Relaxed structures from a DFT study of one N2 molecule in organosilicate glass (SiCOH) with one methyl group to each Si (modelled as Si22C22O33H66)

They can include metastable forms, forms that only their symmetry keeps from distorting, and reference structures, such as a clean host or a free molecule. Many lattices were held, and may come from another functional. Learned potentials proposed many of the starting structures, and made any amorphous part.

A cell of the film with one added N2 (22 C, 66 H, 2 N, 33 O and 22 Si atoms), relaxed in r2SCAN+rVV10:
145
Lattice="11.9226 0.101 -0.072 0.0994 11.7058 -0.0318 -0.0716 -0.0326 11.9666" pbc="T T T"
N 1.504 10.338 0.148
O 0.771 1.493 0.318
O 6.167 0.354 0.42
Si 4.575 0.681 0.449
O 4.364 2.273 0.414
Si 3.655 3.72 0.638
H 4.021 8.603 0.951
Si 10.051 10.58 0.981
O 6.91 4.618 1.056
O 8.433 10.741 1.098
H 2.732 7.429 1.238
N 1.721 10.072 1.206
O 10.631 0.318 1.294
H 0.121 5.625 1.388
H 4.42 6.945 1.406
H 8.008 7.531 1.397
Si 11.728 1.481 1.552
C 3.716 7.763 1.584
Si 7.265 11.717 1.648
H 8.397 2.134 1.661
O 10.94 2.897 1.686
O 3.959 0.078 1.824
H 10.098 8.364 2.032
H 11.686 9.129 2.123
C 10.613 9.315 2.195
O 9.232 4.785 2.273
Si 7.688 5.274 2.318
C 7.602 7.11 2.32
C 7.841 1.558 2.405
C 3.613 4.121 2.433
C 0.038 5.369 2.45
H 6.567 7.446 2.412
Si 10.68 4.179 2.649
H 3.2 5.116 2.622
H 7.036 2.197 2.783
H 4.635 4.111 2.831
H 1.019 5.024 2.788
O 6.346 10.926 2.756
H 11.713 6.383 2.928
H 3.021 3.391 2.996
H 1.332 0.092 3.085
Si 4.774 11.198 3.148
C 0.761 1.021 3.159
H 8.525 1.346 3.236
H 8.152 7.529 3.17
H 10.391 9.635 3.22
H 1.465 1.83 3.379
Si 3.691 8.247 3.375
O 6.975 4.633 3.64
O 4.037 9.836 3.574
H 1.264 8.472 3.795
H 0.078 0.944 4.012
O 4.882 7.401 4.112
H 4.937 1.689 4.247
O 10.715 3.641 4.189
H 1.859 6.873 4.293
C 2.099 7.941 4.265
C 4.532 0.717 4.545
H 3.483 0.862 4.825
H 11.55 7.514 5.11
Si 7.185 4.854 5.24
H 2.173 8.285 5.304
H 5.075 0.383 5.435
H 9.797 7.339 5.38
O 8.756 4.709 5.585
O 6.804 6.389 5.606
Si 5.435 7.261 5.632
H 6.343 9.521 5.638
Si 10.125 3.853 5.69
H 9.22 1.571 5.886
H 5.133 3.666 5.902
C 10.761 7.527 5.866
H 6.549 2.599 5.966
H 11.891 11.299 6.13
C 6.194 3.615 6.167
H 1.73 11.056 6.166
H 10.734 8.528 6.309
O 4.303 6.401 6.436
C 5.79 8.915 6.366
C 9.824 2.235 6.514
O 11.152 4.76 6.566
H 4.867 9.45 6.619
H 10.754 1.717 6.756
C 0.882 11.405 6.768
H 0.879 0.784 6.914
H 6.288 3.797 7.243
Si 11.039 6.267 7.181
H 6.408 8.825 7.263
H 9.281 2.398 7.452
H 3.854 1.286 7.586
H 2.383 4.333 7.773
H 4.009 3.682 8.049
Si 3.999 6.153 8.014
O 0.51 6.384 8.067
O 0.972 8.948 8.135
O 9.8 6.319 8.244
H 4.995 11.713 8.202
C 3.317 4.479 8.328
Si 0.897 10.541 8.396
H 8.496 11.348 8.384
C 4.315 0.898 8.5
O 2.956 7.293 8.5
O 5.399 6.393 8.807
Si 1.385 7.533 8.812
H 5.017 1.652 8.872
O 7.696 7.595 9.226
O 10.045 8.758 9.202
O 2.225 10.96 9.227
O 11.482 10.965 9.2
H 6.15 3.744 9.434
H 3.095 4.367 9.395
Si 9.287 7.326 9.411
H 5.359 9.558 9.365
C 8.672 11.282 9.463
H 0.105 4.119 9.612
H 11.127 2.701 9.676
Si 3.049 0.48 9.77
Si 10.158 10.257 9.832
H 8.699 0.595 9.879
Si 6.227 7.315 9.86
H 7.777 10.861 9.933
O 2.109 1.769 10.082
H 7.788 3.873 10.094
C 11.691 3.451 10.244
C 5.39 8.903 10.242
C 6.74 3.679 10.352
C 1.191 7.473 10.641
H 4.356 8.74 10.559
H 6.67 2.657 10.742
H 11.009 3.912 10.965
H 1.258 6.433 10.987
H 0.262 7.912 11.014
H 5.912 9.44 11.042
H 10.731 6.314 11.105
C 9.677 6.601 11.061
H 2.028 8.015 11.09
O 3.878 11.691 11.11
Si 1.182 2.548 11.168
O 6.426 6.427 11.212
H 9.08 5.707 11.264
O 10.343 10.072 11.441
Si 6.117 4.88 11.603
O 4.498 4.757 11.79
O 2.101 3.674 11.928
H 9.491 7.319 11.865

A cell of the film with one added N2 (22 C, 66 H, 2 N, 33 O and 22 Si atoms), relaxed in r2SCAN+rVV10:
145
Lattice="11.9226 0.101 -0.072 0.0994 11.7058 -0.0318 -0.0716 -0.0326 11.9666" pbc="T T T"
O 4.635 4.522 0.081
O 0.654 1.492 0.185
O 6.05 0.231 0.281
O 2.155 3.683 0.35
Si 4.438 0.48 0.372
O 4.186 2.022 0.76
Si 10.022 10.665 0.782
O 8.398 10.675 0.927
Si 3.665 3.55 0.95
O 7.087 4.439 1.072
H 3 8.304 1.106
O 10.479 0.428 1.22
H 4.377 7.192 1.172
H 8.059 7.294 1.449
Si 11.775 1.36 1.511
H 2.742 6.603 1.502
O 3.969 11.233 1.532
Si 7.184 11.591 1.486
H 8.27 2.039 1.597
C 3.423 7.448 1.645
H 11.863 9.304 1.643
H 0.132 5.651 1.714
H 10.353 8.389 1.71
C 10.79 9.38 1.858
O 11.247 2.803 2.011
C 7.708 1.423 2.303
O 9.346 4.539 2.389
Si 7.809 5.046 2.389
C 7.758 6.887 2.418
H 1.424 11.225 2.495
H 6.753 7.26 2.636
O 6.323 10.713 2.568
H 6.881 2.03 2.685
C 3.695 3.95 2.745
C 0.941 0.493 2.848
C 0.064 5.358 2.768
Si 10.802 4.068 2.907
H 3.411 4.983 2.949
H 10.676 9.641 2.917
Si 4.732 10.849 2.938
H 1.807 1.136 3.036
H 8.375 1.189 3.14
H 4.709 3.82 3.139
H 1.067 5.08 3.103
H 8.44 7.286 3.177
H 3.017 3.294 3.301
H 11.666 6.333 3.272
Si 3.639 7.914 3.421
O 4.17 9.46 3.501
O 7.039 4.385 3.665
H 0.403 0.367 3.793
H 4.634 1.443 3.832
H 1.253 8.311 3.844
O 4.802 6.981 4.107
C 4.404 0.455 4.242
C 2.073 7.844 4.403
O 10.735 3.578 4.465
H 3.38 0.473 4.627
H 1.78 6.815 4.634
H 5.078 0.281 5.088
H 7.625 8.111 5.13
H 9.975 7.565 5.218
Si 7.141 4.369 5.287
H 11.66 8.081 5.446
H 2.193 8.379 5.35
H 6.349 9.291 5.423
H 7.13 1.914 5.516
Si 5.5 6.981 5.583
O 8.68 4.694 5.696
C 6.748 8.326 5.747
H 5.524 2.598 5.796
Si 10.14 4.005 5.919
O 6.189 5.539 5.867
H 1.438 11.094 5.869
H 11.617 11.461 5.941
C 6.593 2.752 5.972
C 10.714 7.893 5.959
H 10.364 8.833 6.397
H 0.725 0.93 6.516
C 0.662 11.553 6.488
H 9.568 1.679 6.551
O 11.103 5.135 6.581
O 4.295 7.133 6.659
N 3.718 10.143 6.713
H 7.08 8.41 6.788
C 10.018 2.549 7.039
H 6.76 2.714 7.054
H 3.934 4.137 7.246
H 2.28 4.779 7.19
Si 10.883 6.599 7.261
H 3.713 1.433 7.428
H 10.997 2.25 7.421
N 4.536 9.937 7.437
C 3.199 4.743 7.787
H 9.395 2.809 7.902
O 0.963 9.229 8.041
Si 3.849 6.439 8.06
O 9.531 6.548 8.178
Si 0.704 10.824 8.18
H 4.952 0.553 8.344
O 0.23 6.738 8.327
H 8.157 11.619 8.332
C 4.149 1.29 8.423
H 4.598 2.239 8.727
H 2.964 4.236 8.729
O 2.744 7.414 8.724
Si 1.215 7.888 8.925
O 11.204 11.166 8.861
O 9.689 9.003 9.046
O 5.134 6.414 9.051
O 1.91 11.439 9.075
O 7.431 7.659 9.339
H 6.18 3.852 9.414
Si 9.046 7.536 9.377
C 8.442 11.566 9.388
Si 9.929 10.508 9.624
Si 2.885 0.801 9.671
H 8.531 0.882 9.769
H 11.083 3.247 9.904
H 5.233 9.591 9.948
H 0.182 4.59 10.011
H 7.59 11.174 9.955
O 2.103 2.148 10.139
Si 6.039 7.274 10.09
H 7.776 3.725 10.172
C 6.699 3.603 10.345
C 11.724 3.862 10.545
H 6.514 2.549 10.585
C 0.99 8.193 10.726
C 5.236 8.804 10.706
O 3.632 0.106 10.949
H 11.913 8.637 10.923
H 10.686 6.729 11.025
C 9.606 6.895 11.01
H 4.2 8.625 11.008
H 1.698 8.973 11.033
H 9.112 5.947 11.246
O 10.302 10.342 11.198
Si 1.156 2.742 11.321
H 11.1 4.275 11.345
O 6.367 6.277 11.337
H 1.221 7.288 11.301
H 5.784 9.183 11.578
Si 6.141 4.709 11.709
H 9.358 7.606 11.804

A cell of the film with one added N2 (22 C, 66 H, 2 N, 33 O and 22 Si atoms), relaxed in r2SCAN+rVV10:
145
Lattice="11.9226 0.101 -0.072 0.0994 11.7058 -0.0318 -0.0716 -0.0326 11.9666" pbc="T T T"
H 9.175 7.028 -0.055
O 4.495 4.915 0.129
O 0.78 1.374 0.341
O 2.185 3.641 0.313
O 4.511 2.376 0.634
H 4.868 7.63 0.742
H 4.225 9.274 0.678
Si 4.69 0.782 0.763
O 6.266 0.408 0.862
Si 3.688 3.751 0.936
O 10.455 0.305 1.04
O 6.982 4.786 1.022
Si 9.82 10.563 0.951
H 11.857 9.261 1.16
C 4.818 8.578 1.285
H 5.835 8.978 1.352
Si 11.663 1.284 1.507
H 8.091 7.617 1.521
H 0.24 5.474 1.64
H 10.469 8.271 1.627
C 10.901 9.274 1.696
O 8.394 10.65 1.734
O 11.02 2.741 1.806
H 2.288 6.938 1.919
O 3.958 0.274 2.12
H 8.511 2.071 2.108
O 9.279 4.619 2.243
Si 7.272 11.742 2.152
Si 7.804 5.281 2.322
C 7.915 7.114 2.475
H 1.579 8.457 2.468
C 3.661 4.064 2.747
C 0.056 5.203 2.685
C 2.303 7.679 2.726
Si 10.687 4.011 2.751
H 11.107 9.484 2.752
H 1.251 11.3 2.806
C 7.935 1.549 2.878
H 6.984 7.51 2.883
Si 4 8.38 2.923
H 3.268 5.051 3.005
C 0.624 0.528 3.056
H 4.689 4.017 3.126
H 1.003 4.869 3.116
H 11.671 6.211 3.145
H 7.172 2.244 3.242
H 8.721 7.395 3.163
O 6.245 11.066 3.237
H 3.063 3.307 3.266
H 1.373 1.257 3.385
Si 4.632 11.285 3.457
O 7.026 4.658 3.619
H 1.956 7.186 3.639
H 8.615 1.321 3.706
O 3.907 9.855 3.653
H 11.858 0.455 3.818
O 4.867 7.416 3.923
O 10.586 3.468 4.29
H 4.536 1.685 4.732
C 4.194 0.664 4.929
H 3.119 0.705 5.14
H 11.216 7.614 5.078
Si 7.189 4.929 5.217
N 1.129 9.534 5.168
O 6.715 6.445 5.534
Si 5.352 7.328 5.473
H 6.311 9.578 5.462
O 8.765 4.873 5.59
H 9.55 7.535 5.69
N 2.019 9.121 5.692
H 4.706 0.305 5.826
Si 10.083 3.938 5.763
H 6.564 2.656 5.927
H 5.161 3.739 5.894
C 10.6 7.657 5.981
C 6.223 3.673 6.15
C 5.738 8.983 6.182
H 8.978 1.814 6.336
O 4.191 6.523 6.296
H 10.724 8.649 6.427
H 4.828 9.533 6.441
O 11.214 4.887 6.456
C 9.701 2.481 6.817
H 11.893 11.7 6.775
H 1.63 0.015 6.961
H 10.595 1.898 7.046
H 6.356 8.866 7.078
H 6.324 3.838 7.229
Si 11.051 6.338 7.189
C 0.711 0.092 7.551
H 2.28 4.443 7.609
H 9.036 11.001 7.705
H 3.694 1.155 7.846
H 9.267 2.82 7.765
H 3.9 3.75 7.824
H 0.634 1.124 7.911
Si 3.945 6.222 7.878
O 0.536 6.536 8.018
C 3.228 4.549 8.148
H 4.682 11.387 8.24
O 9.883 6.189 8.318
O 0.996 9.101 8.39
O 2.968 7.372 8.479
O 5.377 6.378 8.638
C 4.222 0.64 8.654
H 7.736 10.61 8.842
C 8.737 11.046 8.758
H 5.095 1.247 8.918
Si 1.413 7.606 8.872
Si 0.85 10.618 8.936
H 5.458 9.502 9.008
H 8.576 0.394 9.082
H 3.026 4.394 9.215
O 7.714 7.441 9.152
O 10.07 8.583 9.377
Si 9.278 7.157 9.471
H 5.654 3.618 9.647
Si 6.197 7.288 9.711
O 11.41 10.821 9.748
H 11.314 2.773 9.754
H 0.312 4.185 9.794
Si 9.929 10.144 9.832
H 7.374 3.958 9.888
O 2.132 10.941 9.882
C 5.457 8.951 9.952
Si 3.115 0.432 10.111
O 2.326 1.841 10.323
H 4.42 8.885 10.289
C 11.858 3.492 10.376
C 6.442 3.694 10.402
C 1.238 7.412 10.698
H 6.02 9.535 10.689
H 6.573 2.714 10.87
H 1.45 6.384 11.019
H 0.239 7.689 11.047
H 11.14 3.932 11.075
C 9.532 6.378 11.119
O 6.258 6.471 11.117
H 9.069 5.389 11.18
H 1.961 8.069 11.197
H 10.6 6.256 11.322
O 3.97 0.039 11.439
Si 1.281 2.538 11.362
O 9.415 10.176 11.369
Si 6.002 4.964 11.667

A cell of the film with one added N2 (22 C, 66 H, 2 N, 33 O and 22 Si atoms), relaxed in r2SCAN+rVV10:
145
Lattice="12.3945 -0.1529 0.0934 -0.1521 12.0076 0.1371 0.0972 0.1353 11.3159" pbc="T T T"
H 4.452 3.75 0.09
H 4.938 2.056 0.241
H 11.802 2.774 0.319
H 6.141 3.347 0.4
H 11.201 10.853 0.408
C 5.371 11.079 0.417
H 1.065 0.76 0.507
Si 0.083 5.274 0.47
H 5.047 10.036 0.504
Si 7.216 11.222 0.503
C 5.112 3.064 0.631
H 7.551 1.64 0.673
C 5.681 6.746 0.746
H 4.631 6.447 0.852
H 2.504 1.634 1.034
H 9.171 3.51 0.98
H 9.77 7.222 0.991
H 8.427 5.109 1.129
C 9.14 8.111 1.093
H 2.385 11.872 1.065
C 1.914 0.725 1.194
O 1.505 5.028 1.231
H 6.297 5.994 1.25
C 0.764 8.756 1.16
H 1.181 9.767 1.196
H 4.905 11.652 1.227
H 5.802 7.69 1.292
H 12.105 8.665 1.545
H 9.727 8.878 1.607
C 8.848 4.272 1.697
O 11.38 5.525 1.698
H 8.301 7.869 1.753
H 1.282 8.15 1.911
O 7.703 10.836 2.013
H 8.055 3.85 2.319
Si 4.755 3.183 2.432
H 3.859 8.939 2.474
O 3.289 3.829 2.683
Si 10.284 4.841 2.695
Si 2.138 4.952 2.714
H 9.17 1.534 2.772
Si 1.326 0.646 2.938
O 2.763 6.387 3.103
O 4.747 1.723 3.156
O 5.864 4.117 3.172
O 0.538 2.018 3.282
O 10.013 10.608 3.279
O 0.165 11.404 3.271
Si 8.486 11.189 3.382
O 10.962 3.567 3.452
C 8.637 0.996 3.562
H 7.614 1.387 3.611
C 3.948 8.907 3.565
H 11.644 8.084 3.68
O 1.026 4.554 3.818
O 9.889 5.96 3.804
H 4.94 9.289 3.827
O 2.574 0.437 3.965
H 3.197 9.588 3.98
Si 12.375 3.166 4.157
Si 3.717 7.182 4.159
Si 11.376 10.502 4.176
O 5.156 6.422 4.254
Si 3.928 1.174 4.469
H 9.143 1.239 4.502
Si 5.973 5.051 4.494
C 11.852 8.754 4.518
O 7.708 10.415 4.591
O 7.52 5.373 4.742
H 0.528 8.845 4.657
O 8.391 7.878 4.779
H 5.24 11.232 4.923
Si 8.82 6.323 4.971
C 5.008 0.032 5.414
O 3.485 2.451 5.387
H 11.302 8.372 5.383
O 3.032 7.145 5.629
Si 8.005 9.205 5.638
O 11.093 11.305 5.584
H 5.878 0.569 5.811
O 5.398 4.25 5.779
C 12.163 2.856 5.952
H 11.679 1.887 6.109
H 0.218 6.104 6.111
H 5.685 8.56 6.148
H 0.746 2.997 6.349
Si 4.083 3.541 6.439
H 11.558 3.635 6.425
H 4.315 11.595 6.391
O 9.295 9.611 6.547
O 2.938 4.67 6.651
C 9.477 6.033 6.665
C 6.555 8.902 6.717
H 8.746 0.62 6.79
H 9.697 4.973 6.826
Si 2.526 6.228 6.881
H 10.385 6.607 6.862
Si 10.291 10.842 6.928
C 0.706 6.387 7.05
H 3.749 9.575 7.132
N 1.678 0.425 7.294
H 0.433 7.425 7.276
H 6.273 9.799 7.278
H 8.738 6.334 7.417
C 9.476 0.233 7.509
H 6.798 8.132 7.456
H 10.115 1.063 7.827
H 4.561 1.604 7.871
H 0.314 5.76 7.857
H 2.138 9.682 7.859
C 4.543 2.689 8.015
O 11.388 10.287 7.991
C 3.207 9.607 8.08
O 3.302 6.747 8.213
N 1.505 0.96 8.253
H 6.377 5.675 8.254
H 5.531 3 8.363
H 8.77 11.881 8.522
H 3.504 10.513 8.621
H 3.823 2.905 8.811
Si 3.554 8.105 9.084
C 6.201 5.497 9.321
H 5.231 5 9.409
Si 11.335 9.797 9.543
O 5.085 8.1 9.611
H 6.975 4.812 9.684
O 0.259 9.031 9.673
O 9.992 8.911 9.756
O 7.667 7.767 10.068
H 0.48 3.591 10.162
H 7.736 1.375 10.268
Si 6.195 7.087 10.264
H 11.173 3.917 10.365
O 2.587 8.054 10.394
H 10.494 11.909 10.442
H 12.259 11.849 10.506
Si 8.702 8.818 10.744
C 11.349 11.263 10.664
O 0.357 6.655 10.768
Si 1.021 8.146 10.806
O 8.006 10.294 10.788
H 5.086 11.594 10.778
C 12.083 3.744 10.949
C 8.053 1.059 11.268
H 9.145 1.126 11.317

A cell of the film with one added N2 (22 C, 66 H, 2 N, 33 O and 22 Si atoms), relaxed in r2SCAN+rVV10:
145
Lattice="12.3945 -0.1529 0.0934 -0.1521 12.0076 0.1371 0.0972 0.1353 11.3159" pbc="T T T"
H 4.561 3.778 0.159
H 5.008 2.072 0.283
H 11.39 10.91 0.273
C 5.412 11.115 0.302
H 11.785 2.728 0.364
H 5.081 10.072 0.359
H 1.11 0.743 0.485
H 6.23 3.336 0.515
Si 0.048 5.234 0.514
Si 7.253 11.239 0.47
H 7.637 1.663 0.613
C 5.188 3.066 0.704
C 5.755 6.706 0.757
H 4.71 6.39 0.873
H 9.801 7.21 0.998
H 2.489 1.687 1.055
H 9.181 3.401 1.051
H 8.458 5.014 1.097
C 9.185 8.11 1.093
C 0.835 8.755 1.128
H 1.334 9.729 1.125
H 4.918 11.674 1.105
H 2.451 11.927 1.106
C 1.935 0.754 1.203
O 1.48 4.989 1.253
H 6.388 5.971 1.265
H 5.864 7.657 1.293
H 12.184 8.766 1.5
H 9.786 8.873 1.596
C 8.846 4.199 1.72
O 11.36 5.483 1.756
H 8.346 7.887 1.76
H 1.296 8.141 1.908
O 7.654 10.858 2.006
H 8.026 3.82 2.335
H 3.961 8.856 2.332
Si 4.759 3.153 2.491
O 3.291 3.814 2.682
Si 10.242 4.82 2.742
Si 2.129 4.923 2.73
H 9.156 1.547 2.784
Si 1.279 0.656 2.921
O 2.748 6.364 3.106
O 4.695 1.678 3.184
O 0.442 2.008 3.236
O 9.975 10.619 3.237
O 0.137 11.39 3.196
O 5.846 4.053 3.303
C 3.996 8.886 3.426
Si 8.453 11.203 3.37
H 11.56 8.065 3.523
C 8.623 1.004 3.57
H 7.606 1.409 3.64
O 10.918 3.605 3.59
H 4.974 9.284 3.715
O 1.025 4.513 3.836
O 9.768 5.975 3.776
H 3.224 9.585 3.765
O 2.484 0.465 4.005
Si 3.722 7.201 4.111
Si 11.355 10.473 4.099
Si 12.36 3.143 4.192
O 5.14 6.411 4.263
C 11.811 8.707 4.371
Si 3.852 1.184 4.503
H 9.141 1.225 4.51
H 0.49 8.767 4.474
Si 5.924 5.037 4.591
O 7.687 10.43 4.586
O 8.235 7.855 4.747
O 7.471 5.329 4.888
Si 8.75 6.334 4.986
H 5.047 11.179 5.088
H 11.279 8.313 5.241
O 3.421 2.498 5.371
C 4.892 0.059 5.51
O 11.116 11.231 5.537
O 3.019 7.276 5.573
Si 7.964 9.203 5.618
H 5.807 0.577 5.822
O 5.281 4.311 5.892
C 12.217 2.748 5.978
H 11.428 2.004 6.125
H 0.146 6.302 6.105
H 5.642 8.669 6.219
H 0.762 2.48 6.256
Si 3.9 3.628 6.436
O 2.756 4.776 6.484
O 9.322 9.517 6.465
H 4.206 11.742 6.545
H 11.983 3.637 6.573
C 9.534 6.146 6.64
N 7.69 2.763 6.747
H 10.001 5.162 6.749
H 8.739 0.408 6.814
Si 2.471 6.349 6.801
H 10.301 6.906 6.811
C 6.545 8.977 6.755
Si 10.337 10.722 6.878
C 0.67 6.615 7.015
H 0.442 7.673 7.188
H 3.817 9.673 7.269
H 6.321 9.89 7.316
H 8.792 6.254 7.44
C 9.51 0.069 7.513
H 6.779 8.202 7.491
N 8.223 3.222 7.608
H 10.112 0.934 7.805
H 0.272 6.049 7.863
H 2.173 9.695 7.93
O 11.45 10.125 7.9
C 4.114 2.837 8.089
O 3.326 6.75 8.127
H 3.381 2.03 8.197
H 5.111 2.404 8.218
C 3.234 9.619 8.191
H 6.481 5.64 8.265
H 8.848 11.694 8.543
H 3.491 10.483 8.815
H 3.943 3.548 8.901
Si 3.577 8.048 9.089
C 6.347 5.455 9.337
H 5.432 4.871 9.452
Si 11.405 9.736 9.482
O 5.105 8.011 9.618
H 7.187 4.842 9.682
O 0.308 8.955 9.651
O 10.04 8.902 9.757
O 7.699 7.785 10.069
H 7.887 1.363 10.221
H 0.422 3.57 10.188
H 0.007 11.973 10.187
Si 6.256 7.046 10.272
H 10.635 11.919 10.306
H 11.111 3.871 10.436
O 2.602 7.903 10.387
C 11.487 11.265 10.514
Si 8.751 8.818 10.745
H 5.167 11.65 10.656
O 0.312 6.617 10.813
Si 1.044 8.075 10.804
O 8.075 10.302 10.789
C 12.038 3.706 10.996
C 8.147 1.056 11.241
H 9.239 1.089 11.335

A cell of the film with one added N2 (22 C, 66 H, 2 N, 33 O and 22 Si atoms), relaxed in r2SCAN+rVV10:
145
Lattice="12.3945 -0.1529 0.0934 -0.1521 12.0076 0.1371 0.0972 0.1353 11.3159" pbc="T T T"
H 4.608 3.812 0.182
H 5 2.091 0.291
H 11.393 10.911 0.293
C 5.43 11.133 0.319
H 11.798 2.729 0.385
H 5.094 10.091 0.377
H 1.131 0.729 0.5
H 6.261 3.313 0.54
Si 0.059 5.237 0.533
Si 7.271 11.249 0.489
H 7.666 1.667 0.653
C 5.21 3.074 0.722
C 5.758 6.738 0.778
H 4.711 6.429 0.898
H 9.805 7.21 1.005
H 2.513 1.671 1.069
H 9.187 3.416 1.073
H 8.462 5.028 1.134
C 9.19 8.11 1.104
C 0.838 8.754 1.148
H 1.331 9.732 1.146
H 4.938 11.696 1.121
H 2.469 11.91 1.128
C 1.955 0.741 1.219
O 1.493 4.995 1.268
H 6.387 5.999 1.284
H 5.876 7.688 1.312
H 12.187 8.757 1.522
H 9.792 8.871 1.611
C 8.855 4.21 1.75
O 11.373 5.487 1.777
H 8.351 7.885 1.771
H 1.305 8.142 1.926
O 7.669 10.858 2.024
H 8.04 3.826 2.368
H 3.962 8.862 2.354
Si 4.774 3.158 2.508
O 3.304 3.813 2.692
Si 2.144 4.924 2.744
H 9.176 1.549 2.803
Si 10.258 4.824 2.766
Si 1.298 0.654 2.937
O 2.766 6.364 3.122
O 4.713 1.682 3.2
O 0.461 2.01 3.243
O 0.154 11.39 3.22
O 5.856 4.061 3.323
O 9.991 10.62 3.253
C 4.003 8.889 3.448
Si 8.469 11.205 3.386
C 8.638 1.006 3.586
H 7.62 1.41 3.647
O 10.935 3.603 3.605
H 11.572 8.064 3.551
H 4.983 9.286 3.733
O 9.793 5.976 3.807
H 3.233 9.588 3.794
O 1.04 4.513 3.852
O 2.502 0.469 4.023
Si 3.734 7.203 4.131
Si 11.369 10.474 4.119
Si 12.378 3.14 4.204
O 5.153 6.417 4.287
C 11.823 8.71 4.396
Si 3.871 1.188 4.519
H 9.149 1.228 4.529
H 0.502 8.769 4.502
Si 5.939 5.043 4.612
O 7.702 10.432 4.603
O 8.256 7.86 4.768
O 7.487 5.335 4.904
Si 8.767 6.338 5.011
H 5.077 11.189 5.1
H 11.29 8.318 5.267
O 3.441 2.501 5.387
C 4.914 0.064 5.525
O 3.025 7.276 5.59
Si 7.976 9.206 5.637
O 11.125 11.235 5.555
H 5.824 0.588 5.843
O 5.3 4.315 5.914
C 12.237 2.739 5.989
H 11.45 1.991 6.133
H 0.155 6.295 6.122
H 5.65 8.675 6.221
H 0.783 2.471 6.264
Si 3.919 3.63 6.455
O 2.773 4.776 6.505
O 9.328 9.525 6.49
H 12.001 3.624 6.587
H 4.228 11.74 6.558
C 9.54 6.148 6.669
H 8.763 0.432 6.825
N 7.713 2.795 6.833
H 10.005 5.163 6.78
Si 2.481 6.348 6.819
H 10.307 6.906 6.848
C 6.551 8.976 6.765
Si 10.346 10.73 6.897
C 0.678 6.607 7.033
H 0.447 7.663 7.21
H 3.802 9.666 7.267
H 6.325 9.885 7.333
C 9.525 0.083 7.529
H 8.793 6.255 7.464
H 6.779 8.194 7.496
N 8.245 3.24 7.702
H 10.134 0.941 7.827
H 0.281 6.036 7.879
H 2.164 9.695 7.941
O 11.46 10.133 7.919
C 4.133 2.834 8.106
O 3.333 6.755 8.147
H 3.402 2.025 8.211
H 5.131 2.404 8.235
C 3.226 9.622 8.194
H 6.487 5.647 8.294
H 8.852 11.711 8.554
H 3.488 10.493 8.806
H 3.959 3.542 8.92
Si 3.578 8.058 9.102
C 6.332 5.471 9.365
H 5.403 4.908 9.467
Si 11.411 9.741 9.499
O 5.107 8.034 9.631
H 7.153 4.843 9.728
O 0.312 8.958 9.669
O 10.047 8.905 9.77
O 7.7 7.799 10.082
H 0.428 3.575 10.205
H 0.011 11.977 10.209
H 7.912 1.384 10.256
Si 6.254 7.069 10.29
H 10.639 11.921 10.325
O 2.607 7.912 10.403
H 11.117 3.872 10.461
C 11.491 11.268 10.535
H 5.187 11.668 10.672
O 0.32 6.619 10.83
Si 1.049 8.078 10.822
Si 8.758 8.826 10.759
O 8.091 10.314 10.805
C 12.046 3.708 11.017
C 8.172 1.066 11.272
H 9.264 1.093 11.366
